Relaxed structures: amorphous Si76Y24 oxynitride with 8% N

A learned potential made each cell by melting and quenching, and DFT then relaxed it at 0 K.

A cell of the glass, with its volume free (N5O60Si27Y9), relaxed in r2SCAN+rVV10:
101
Lattice="11.0553 0 0 0 11.0553 0 0 0 11.0553" pbc="T T T"
Si 8.748 4.249 0.163
Si 0.254 5.576 0.216
O 0.299 7.19 0.204
O 2.648 8.311 0.183
Si 1.078 8.587 0.165
O 9.257 8.96 0.444
O 9.635 2.984 0.682
O 5.975 10.9 0.915
O 7.625 4.975 0.984
O 9.722 0.359 1.179
O 4.964 8.182 1.17
O 4.014 1.812 1.264
Si 5.369 2.821 1.337
Si 2.429 2.17 1.354
O 0.561 9.518 1.445
O 3.723 6.02 1.518
Si 3.39 7.631 1.486
Si 10.014 9.865 1.546
O 0.141 5.041 1.735
Si 5.162 9.735 1.726
O 2.433 3.714 1.939
O 6.651 2.16 1.983
O 3.722 10.167 2.165
O 1.341 1.39 2.29
O 4.978 4.035 2.376
Y 7.732 0.512 2.599
Si 3.556 4.754 2.57
Y 10.691 2.83 2.693
O 2.298 7.796 2.668
O 6.319 9.663 2.885
O 9.453 9.673 3.059
Y 0.901 6.197 3.533
Y 2.068 10.168 3.496
O 10.125 7.127 3.838
O 9.228 1.875 3.958
O 3.069 5.259 4.02
O 5.103 7.571 3.951
O 7.836 8.079 4.22
Si 6.371 8.644 4.163
O 0.498 3.91 4.348
Si 9.478 8.506 4.322
O 7.438 0.235 4.665
O 0.379 9.146 4.676
O 2.852 0.459 4.895
Si 8.35 1.38 5.279
Si 4.387 8.156 5.365
N 2.871 8.715 5.375
O 5.633 9.237 5.516
O 2.733 2.922 5.58
Si 1.126 3.252 5.675
O 1.069 6.82 5.834
Si 1.312 8.498 5.848
O 7.511 2.622 5.921
O 9.312 9.013 5.914
Si 3.378 1.397 6.048
O 5 1.642 6.075
O 5.479 4.225 6.196
O 0.392 1.959 6.261
Y 3.585 4.955 6.293
O 9.224 0.853 6.549
O 4.767 6.931 6.492
Si 6.04 2.786 6.564
O 1.155 4.455 6.757
Si 0.755 5.963 7.206
O 7.469 7.483 7.192
Si 8.347 8.929 7.186
O 0.826 8.911 7.345
Si 10.442 1.42 7.419
O 7.208 10.067 7.374
O 2.886 1.201 7.565
O 10.337 6.116 7.685
Si 5.888 7.149 7.697
O 6.152 2.684 8.221
O 2.012 6.31 8.188
O 10.928 0.123 8.349
O 5.316 8.492 8.394
O 3.252 4.057 8.529
Si 10.954 9.531 8.49
O 10.228 2.465 8.616
Y 8.5 5.824 8.605
O 6.178 5.852 8.59
N 9.377 8.851 8.624
Si 6.083 9.917 8.571
N 5.22 0.159 9.255
Y 3.693 1.977 9.332
Si 2.729 5.356 9.367
Si 6.702 2.838 9.739
O 7.99 3.88 9.734
O 0.645 9.467 9.938
O 3.918 6.16 10.018
N 7.169 9.758 9.958
Si 8.421 8.679 10.128
O 7.823 7.177 10.173
O 7.404 1.453 10.322
Si 6.435 0.129 10.436
O 1.492 4.988 10.406
Y 10.73 1.49 10.45
O 9.891 5.229 10.502
N 5.462 3.356 10.751
O 1.846 1.988 10.861
Y 5.826 5.9 10.941

A cell of the glass, with its volume free (N6O59Si28Y8), relaxed in r2SCAN+rVV10:
101
Lattice="11.1952 0 0 0 11.1952 0 0 0 11.1952" pbc="T T T"
O 11.038 9.811 0.081
O 8.264 7.457 0.235
Si 10.083 11.176 0.162
O 1.915 5.625 0.535
O 6.874 2.614 0.58
O 4.431 0.486 0.929
O 11.034 1.137 0.877
Si 1.392 1.415 0.944
O 1.761 2.993 0.995
O 8.743 11.086 0.997
O 6.212 5.623 1.224
Si 11.192 8.443 1.192
O 1.687 8.133 1.39
Si 2.401 6.682 1.619
O 4.007 6.835 1.574
Y 8.077 1.583 2.09
O 10.4 7.143 2.214
O 2.17 0.726 2.253
Y 8.013 7.256 2.276
Si 3.864 0.732 2.427
Si 5.13 6.003 2.409
O 11.088 9.481 2.482
O 4.254 2.152 3.038
O 9.756 2.473 3.005
O 2.113 6.136 3.104
O 4.602 4.715 3.196
O 11.096 4.748 3.19
O 5.928 7.057 3.322
Y 1.744 9.86 3.306
O 4.082 10.625 3.336
O 7.812 9.018 3.472
Si 10.685 6.275 3.566
O 6.898 1.29 3.866
Si 10.618 3.367 3.958
Si 4.339 3.388 4.079
O 7.622 3.851 4.058
O 9.056 6.13 4.068
Y 5.331 8.983 4.238
O 2.998 8.321 4.276
O 0.689 2.509 4.522
Si 2.179 6.917 4.55
N 0.459 7.053 4.774
Si 7.001 2.507 4.876
O 3.004 3.499 4.943
O 9.14 10.919 4.936
Si 8.445 4.879 5.044
Si 8.313 9.424 4.971
O 5.483 3.141 5.203
O 0.881 10.537 5.261
N 9.892 4 5.415
Si 1.736 2.897 5.683
O 2.963 6.149 5.681
N 9.758 8.756 5.799
N 6.848 9.328 5.786
Si 10.415 10.362 5.794
O 7.593 5.374 6.267
Si 10.911 7.55 6.289
O 7.625 2.407 6.35
O 2.014 1.522 6.504
O 1.109 4.075 6.667
Si 1.262 0.113 6.753
Si 10.697 4.512 6.798
O 10.514 6.101 6.993
N 10.819 0.038 7.215
O 4.859 10.297 7.185
O 0.699 8.244 7.347
Si 6.495 9.843 7.337
Y 6.261 4.092 7.462
Y 3.003 5.671 7.671
O 5.167 6.274 7.764
O 2.251 10.456 7.756
N 4.117 3.843 7.943
O 7.498 10.933 7.882
Y 8.756 1.331 8.087
O 10.198 3.769 8.186
Si 3.718 9.923 8.27
O 6.383 8.638 8.447
O 3.761 8.29 8.549
Si 5.274 7.534 8.735
O 6.963 2.45 8.939
Y 10.98 9.56 8.968
O 9.338 8.342 9.097
Si 3.821 3.524 9.519
O 2.218 3.937 9.73
Si 9.92 4.304 9.734
O 9.346 5.778 9.67
O 4.045 10.593 9.708
O 9.921 0.294 9.776
O 4.183 2.038 10.028
O 6.858 4.716 9.993
O 8.952 3.153 10.313
O 5.43 6.984 10.263
Si 9.389 7.291 10.3
Si 7.307 3.135 10.354
Si 3.738 0.652 10.657
O 4.428 4.542 10.713
O 11.137 4.253 10.755
Si 5.721 5.506 10.844
O 2.116 0.7 10.867
O 10.876 7.468 11.031
Si 1.473 4.207 11.147

A cell of the glass, with its volume free (N5O60Si27Y9), relaxed in r2SCAN+rVV10:
101
Lattice="11.1102 0 0 0 11.1102 0 0 0 11.1102" pbc="T T T"
Si 5.121 10.321 0.106
Y 3.051 7.443 0.23
O 10.383 8.678 0.207
O 6.67 10.831 0.15
N 8.924 1.384 0.298
O 10.753 3.909 0.321
O 1.668 5.625 0.322
Si 3.318 1.741 0.522
O 4.81 8.8 0.574
Si 0.285 9.945 0.557
Si 5.282 4.4 0.692
O 6.217 6.095 0.686
O 4.081 3.126 0.944
N 4.191 0.373 1.048
O 1.837 2.087 1.131
O 6.597 3.67 1.26
O 1.553 9.114 1.267
Y 8.741 3.796 1.386
O 4.159 5.446 1.481
O 10.788 10.986 1.672
Si 9.369 0.718 1.793
Y 2.284 4.207 1.859
O 8.513 5.749 2.305
O 8.383 10.696 2.412
O 3.197 7.742 2.536
O 7.359 8.187 2.626
Si 4.278 0.097 2.708
O 9.507 2.054 2.726
Y 5.26 7.047 2.68
Si 2.219 8.988 2.802
O 0.208 4.223 3.107
O 9.932 7.905 3.094
Si 7.283 9.792 3.085
N 5.67 10.336 3.108
Si 8.523 7.052 3.203
O 2.959 10.355 3.192
O 4.102 1.49 3.601
O 2.428 5.26 3.847
O 1.131 8.702 3.949
Y 10.972 2.232 4.315
Si 0.873 5.075 4.305
Si 10.892 7.952 4.385
O 10.6 0.179 4.616
O 4.901 5.917 4.728
O 8.195 6.865 4.746
O 5.096 8.424 4.732
O 7.346 9.749 4.758
O 0.145 6.422 4.854
Si 5.669 9.982 4.853
Si 4.075 1.219 5.231
O 1.094 3.965 5.502
O 2.451 1.303 5.635
O 10.154 8.798 5.627
Y 3.399 4.612 5.743
Si 4.998 7.179 5.777
N 4.826 11.002 5.78
O 4.729 2.649 5.932
Si 10.481 10.418 5.939
O 9.985 2.75 6.17
O 3.54 7.286 6.523
O 0.895 10.279 6.539
O 7.064 1.415 6.655
Y 8.128 7.824 6.674
O 6.181 7.11 6.793
Si 1.766 0.467 6.891
N 9.48 0.155 7.099
Si 5.866 2.357 7.189
O 1.898 5.568 7.293
Si 10.141 1.698 7.397
O 7.312 9.755 7.405
Si 7.772 0.154 7.526
O 0.719 1.55 7.527
Y 0.074 4.318 7.524
O 9.324 5.694 7.593
O 6.32 3.816 7.774
O 2.87 0.04 7.935
O 4.272 5.306 7.887
Si 3.07 6.502 7.888
O 4.933 1.684 8.306
O 9.934 2.544 8.742
Si 5.613 4.929 8.748
Si 3.912 0.648 8.971
O 7.517 0.902 8.988
O 9.344 7.837 8.97
Si 9.496 6.201 9.091
O 6.476 6.254 9.174
O 2.956 7.283 9.243
O 1.237 3.718 9.457
O 11.019 5.863 9.502
O 4.625 10.515 9.681
O 3.068 1.547 10.038
O 8.881 10.239 9.981
O 5.123 4.327 10.154
Si 9.088 8.727 10.343
Y 0.221 1.835 10.399
O 8.586 5.657 10.362
O 0.724 10.809 10.413
Si 7.944 0.384 10.461
Si 0.632 4.792 10.502
Si 7.188 6.54 10.626
O 7.727 8.042 10.905

A cell of the glass, with its volume free (N5O60Si27Y9), relaxed in r2SCAN+rVV10:
101
Lattice="11.2158 0 0 0 11.2158 0 0 0 11.2158" pbc="T T T"
O 6.056 3.845 0.007
O 8.604 3.019 0.174
O 6.041 8.24 0.524
O 3.382 7.916 0.617
O 2.602 10.382 0.623
O 6.478 1.403 0.779
Si 7.151 2.842 0.826
Si 9.948 3.734 0.833
Si 2.066 8.866 0.817
Si 0.409 1.162 1.038
Si 5.574 5.132 0.959
O 10.608 11.156 0.955
Si 4.92 1.115 1.23
Y 10.104 9.161 1.226
O 10.907 2.568 1.417
N 6.913 5.928 1.586
Si 6.706 7.612 1.879
O 4.442 4.847 2.032
O 4.888 10.962 2.038
N 9.621 4.758 2.141
N 1.041 8.568 2.119
O 1.506 1.06 2.245
O 4.401 2.308 2.229
O 7.197 3.478 2.335
O 8.17 8.13 2.27
Si 7.995 4.938 2.556
Si 3.857 3.657 3.025
O 2.264 3.908 3.028
O 5.509 7.858 2.991
O 9.939 9.461 3.443
Si 1.264 7.81 3.63
O 2.841 7.331 3.658
Si 1.508 1.282 3.82
Y 0.355 4.341 3.834
O 0.18 6.585 3.813
Y 4.199 11.137 3.997
O 7.827 5.537 4.082
Si 4.365 7.633 4.119
O 8.173 0.205 4.244
Y 9.272 7.369 4.306
O 2.97 1.712 4.365
O 0.299 2.122 4.446
O 1.61 10.927 4.369
O 4.65 3.823 4.471
Si 9.239 10.254 4.66
O 4.252 9.107 4.901
O 5.715 1.025 5.017
O 4.836 6.601 5.203
N 0.944 8.556 5.31
Si 7.262 0.927 5.386
Y 6.153 5.103 5.542
Si 0.727 10.237 5.541
O 10.471 10.931 5.508
O 8.657 9.071 5.607
O 7.71 2.482 5.74
O 1.857 3.86 5.89
O 10.358 4.306 6.01
Y 3.881 2.485 6.175
O 9.17 6.703 6.421
Si 4.159 9.389 6.568
Y 0.191 2.342 6.691
N 3.838 11.021 6.68
O 7.653 0.17 6.774
O 1.566 6.267 6.843
Si 1.477 7.874 6.821
Si 9.437 5.224 6.968
O 1.153 10.699 7.045
O 5.554 8.801 7.117
O 5.745 3.378 7.228
O 7.959 4.492 7.217
Si 1.969 4.753 7.22
O 2.956 8.439 7.16
Si 7.343 2.985 7.252
O 2.229 1.75 7.502
Si 2.53 0.163 7.666
O 9.817 1.57 7.734
O 5.689 6.173 7.796
O 3.409 4.457 7.862
O 0.394 8.252 8.04
Y 9.01 8.703 7.999
Si 8.514 0.713 8.103
O 0.889 4.131 8.344
Si 5.857 7.726 8.292
O 7.503 2.014 8.531
O 9.907 5.401 8.519
O 7.325 7.884 8.844
Y 5.116 4.602 9.042
O 8.762 10.628 8.954
O 2.693 10.982 9.229
Si 11.19 5 9.402
O 4.706 8.061 9.441
Si 0.286 7.866 9.666
O 0.821 6.33 9.778
O 9.991 8.163 10.093
Si 2.658 0.345 10.735
O 1.182 8.741 10.658
O 10.77 4.282 10.752
O 1.342 1.287 10.914
O 4.896 6.004 10.931
Si 4.724 7.681 10.994
O 4.026 1.171 11.07

A cell of the glass, with its volume free (N5O57Si27Y7), relaxed in r2SCAN+rVV10:
96
Lattice="10.8135 0 0 0 10.8135 0 0 0 10.8135" pbc="T T T"
Si 0.397 2.368 0.292
Si 2.286 6.813 0.357
N 7.692 8.471 0.449
N 3.536 10.391 0.381
Si 8.432 6.784 0.471
Y 1.271 10.382 0.554
O 8.609 0.3 0.661
O 1.419 8.135 0.887
O 1.81 1.987 1.117
Si 3.399 2.371 1.18
O 7.285 2.536 1.154
Y 6.059 4.225 1.233
O 7.573 5.733 1.249
O 9.928 6.883 1.2
Si 8.529 1.671 1.574
N 10.043 2.542 1.563
O 3.709 3.883 1.569
O 1.793 6 1.693
Si 0.519 7.113 1.9
Si 6.777 8.871 1.901
O 5.837 10.194 1.853
Si 4.264 10.613 1.881
O 4.108 1.392 2.303
O 5.834 7.638 2.258
O 0.471 10.38 2.59
O 7.898 9.186 3.041
O 8.349 1.04 3.074
O 5.5 5.135 3.084
O 3.449 9.846 3.109
Si 10.506 3.075 3.195
O 0.962 4.013 3.193
O 0.538 7.563 3.407
Y 2.937 4.762 3.461
Si 5.39 6.68 3.496
O 3.767 6.808 3.7
O 9.19 3.714 3.919
Si 8.102 10.529 3.944
Si 0.189 0.176 4.029
O 0.049 1.761 4.107
Si 2.973 9.892 4.637
N 9.583 10.265 4.83
O 6.726 10.714 4.788
Si 1.162 7.411 4.891
O 8.434 5.954 4.97
N 5.943 7.173 5.031
O 1.6 10.77 5.007
O 6.84 3.824 5.16
Si 8.42 4.313 5.201
O 2.453 8.449 5.21
O 1.814 6.02 5.266
O 4.159 4.43 5.427
O 5.089 1.915 5.51
O 4.174 10.352 5.638
Si 5.585 0.405 5.808
Si 5.411 3.48 5.803
Si 7.388 6.87 5.793
O 10.769 7.953 5.794
Y 3.897 6.639 5.953
Si 9.643 9.08 6.04
O 8.206 8.313 6.341
O 8.916 3.982 6.687
O 6.255 0.221 7.26
O 7.13 6.221 7.283
O 10.165 9.811 7.445
Y 1.737 0.433 7.495
O 5.554 3.609 7.461
O 1.236 2.411 7.647
O 1.025 5.024 7.822
O 2.569 7.329 8.045
O 4.478 5.861 8.159
O 10.752 7.466 8.357
O 3.507 0.56 8.527
Y 7.799 4.216 8.452
Si 1.192 6.47 8.464
Si 1.521 3.645 8.592
Y 7.216 7.923 8.608
O 5.092 8.299 8.574
Si 6.91 0.662 8.692
O 7.659 2.05 8.726
Si 4.668 4.296 8.669
O 3.141 3.828 8.848
Si 10.794 9.039 8.757
Si 3.993 7.232 8.929
O 1.411 9.652 9.042
O 7.9 10.135 9.07
O 8.42 6.407 9.69
O 5.806 0.366 9.824
O 5.768 4.42 9.822
Si 4.203 0.561 9.968
O 0.739 3.576 10.046
O 1.412 6.157 10.021
O 0.175 1.043 10.231
O 9.982 9.21 10.16
O 3.751 7.041 10.549
O 4.116 2.105 10.571
Si 8.529 9.83 10.578
